Relaxed surfaces of Ba2PtZn (R3m)

Miller indices refer to the conventional cell with roughly a = 4.6 Å, c = 25.0 Å. A slab's termination, or an adsorbate's site, needn't be the most stable one. Unless it was free, the lattice is the bulk crystal's, which may come from another functional.

A (0001) slab (2 Ba, 1 Pt and 1 Zn atoms), relaxed in RPBE:
4
Lattice="4.5049 0 0 -2.2525 3.9014 0 0 0 20.0871" pbc="T T F"
Ba 0 0 7.897
Pt 2.252 1.3 10.037
Zn 0 2.601 10.044
Ba 0 0 12.189

A (0001) slab with H added as an adsorbate (6 Ba, 1 H, 3 Pt and 3 Zn atoms), relaxed in RPBE with the first 9 atoms held:
13
Lattice="0 7.8028 0 -6.7574 3.9014 0 0 0 20.0871" pbc="T T F"
Ba 0 0 6.647
Ba -2.252 3.901 6.647
Ba -4.505 7.803 6.647
Pt -2.252 1.3 8.787
Zn -4.505 2.601 8.794
Zn 0 2.601 8.794
Pt -4.505 5.202 8.787
Pt 0 5.202 8.787
Zn -2.252 6.502 8.794
Ba -2.252 4.023 10.997
Ba -4.401 7.743 10.996
Ba -0.105 7.742 10.997
H -2.253 6.503 12.027

A (0001) slab with H added as an adsorbate (6 Ba, 1 H, 3 Pt and 3 Zn atoms), relaxed in RPBE with the first 9 atoms held:
13
Lattice="0 7.8028 0 -6.7574 3.9014 0 0 0 20.0871" pbc="T T F"
Ba 0 0 6.647
Ba -2.252 3.901 6.647
Ba -4.505 7.803 6.647
Pt -2.252 1.3 8.787
Zn -4.505 2.601 8.794
Zn 0 2.601 8.794
Pt -4.505 5.202 8.787
Pt 0 5.202 8.787
Zn -2.252 6.502 8.794
Ba -6.626 3.978 11.011
Ba -2.384 3.978 11.011
Ba -4.505 7.651 11.011
H -4.505 5.202 12.223

A (0001) slab (4 Ba, 2 Pt and 2 Zn atoms), relaxed in r2SCAN+rVV10 with the first 2 atoms held:
8
Lattice="4.5049 0 0 -2.2525 3.9014 0 0 0 28.3258" pbc="T T F"
Ba 0 0 12.078
Ba 0 2.601 16.247
Ba 0 0 7.934
Pt 2.252 1.3 9.92
Zn 0 2.601 9.982
Zn 2.252 1.3 18.343
Pt 0 0 18.391
Ba 0 2.601 20.385
